Relaxed structures from a DFT study of interstitial H in amorphous Ga-Zn oxide (Ga:Zn = 1:2)

They can include metastable forms and reference structures, such as a clean host or a free molecule. Learned potentials proposed many of the starting structures, and made any amorphous part.

A periodic cell (Ga24HO84Zn48, charge -1), relaxed in HSE06:
157
Lattice="12.5606 0 0 0 12.5606 0 0 0 12.5606" pbc="T T T"
Zn 1.324 4.211 0.162
O 1.572 6.106 0.158
O 4.452 5.877 0.339
Zn 7.99 7.287 0.27
Zn 3.914 10.035 0.44
Zn 5.287 0.23 0.542
O 11.967 3.768 0.512
O 2.083 10.756 0.52
Ga 6.014 4.897 0.73
O 9.557 8.152 0.923
O 0.179 0.338 1.017
Ga 8.121 11.688 1.028
O 3.576 1.049 1.111
Zn 0.932 9.322 1.159
O 6.915 0.439 1.502
Zn 12.557 2.15 1.523
Zn 2.822 6.535 1.539
Ga 11.316 11.796 1.457
O 3.855 8.197 1.636
O 11.625 9.97 1.623
Ga 3.59 2.821 1.658
O 6.96 6.196 1.658
Zn 2.141 12.336 1.659
O 5.491 3.521 1.79
O 7.381 10.181 1.77
Zn 5.723 7.747 1.994
O 9.612 12.216 1.968
O 1.674 3.183 2.057
Zn 11.218 4.504 2.159
O 4.29 10.873 2.241
Zn 10.373 7.313 2.337
Ga 5.945 10.518 2.861
O 11.368 2.655 2.971
O 1.19 8.756 2.99
O 11.644 6.178 3.13
Zn 8.241 9.139 3.129
Zn 3.071 9.332 3.109
O 9.341 4.57 3.2
O 2.24 5.876 3.234
Zn 7.018 0.869 3.416
Zn 7.858 5.851 3.398
O 3.76 3.272 3.545
Zn 12.063 9.743 3.513
Ga 2.147 4.123 3.635
O 6.139 8.774 3.592
O 11.791 11.747 3.609
O 2.221 12.342 3.602
Zn 9.546 2.754 3.713
Ga 5.543 3.703 3.67
O 8.947 7.467 3.723
Zn 0.793 7.04 3.91
Zn 9.824 11.97 3.985
O 6.21 11.79 4.131
O 6.264 2.267 4.445
O 6.274 5.246 4.376
Zn 3.959 11.828 4.412
O 8.943 1.152 4.483
O 8.83 10.393 4.515
Zn 12.255 2.615 4.645
Ga 0.739 12.148 4.614
Zn 10.389 5.574 4.675
O 3.581 9.867 4.853
O 11.41 8.974 5.087
O 1.364 3.584 5.178
Zn 5.121 8.774 5.314
O 11.204 3.996 5.527
Zn 9.524 8.509 5.473
O 0.349 1.089 5.609
Zn 7.315 11.059 5.601
O 0.894 6.778 5.829
O 4.423 7.038 5.863
O 1.015 10.793 5.885
O 4.495 0.023 6.094
Zn 5.288 1.75 6.104
Zn 0.378 4.961 6.117
Ga 5.865 5.973 6.06
O 10.026 6.676 6.191
Zn 8.65 1.435 6.399
Zn 1.932 1.925 6.525
Ga 12.041 9.988 6.456
Zn 2.652 6.775 6.588
O 6.012 9.987 6.626
Zn 2.69 10.248 6.648
O 7.171 7.058 6.804
O 11.05 11.553 6.755
O 3.647 2.549 6.89
O 8.654 4.359 7.047
O 8.168 12.167 7.071
O 6.942 1.996 7.195
O 5.535 4.548 7.208
O 8.944 9.337 7.161
Zn 11.801 0.714 7.31
Zn 10.538 3.89 7.35
Ga 4.706 11.264 7.394
Ga 8.671 6.186 7.513
Zn 11.455 7.093 7.528
Ga 9.482 11.01 7.569
H 3.898 8.528 7.684
O 10.226 1.945 7.758
Zn 7.172 8.931 7.805
Ga 7.115 3.747 7.909
O 12.124 5.12 7.915
O 2.484 5.152 7.882
O 2.968 8.34 7.852
Ga 3.907 3.961 7.986
O 12.01 8.953 7.979
O 0.95 1.192 8.165
Zn 7.212 0.602 8.634
O 9.923 6.727 8.753
O 5.68 11.994 8.863
O 7.407 5.485 9.021
Ga 1.022 5.23 9.057
Zn 1.698 12.307 9.248
O 10.12 11.015 9.294
O 7.355 2.944 9.569
Zn 6.35 6.91 9.638
O 6.693 8.76 9.65
Ga 11.547 9.817 9.561
Ga 9.837 1.997 9.669
O 4.202 3.55 9.735
Zn 2.983 7.753 9.699
Zn 0.548 2.219 9.812
O 1.265 6.865 9.852
O 8.641 0.653 10.033
O 3.076 11.262 10.005
O 0.346 10.957 10.061
O 4.535 6.56 10.291
O 11.406 1.459 10.425
O 9.739 3.726 10.364
O 0.714 4.022 10.409
Ga 4.699 11.921 10.407
Ga 8.04 4.547 10.549
Ga 10.036 6.992 10.527
Zn 5.76 2.665 10.579
O 10.514 8.767 10.674
Ga 9.468 11.771 10.834
O 1.532 0.944 10.931
O 4.91 1.058 11.221
Zn 3.965 4.804 11.161
Zn 1.825 10.179 11.165
Zn 11.371 4.21 11.273
O 8.567 6.223 11.343
Zn 6.725 9.77 11.317
Zn 12.403 0.033 11.442
O 11.451 6.166 11.367
O 3.327 8.706 11.412
Ga 0.514 7.004 11.546
Zn 3.076 1.652 11.685
O 6.573 4.203 11.718
Ga 4.596 7.498 11.948
O 5.27 11.042 11.95
O 8.138 11.045 11.851
O 0.377 8.757 11.983
O 10.842 11.528 12.075
O 3.167 3.472 12.437
O 6.22 8.198 12.493
Zn 10.848 9.289 12.495
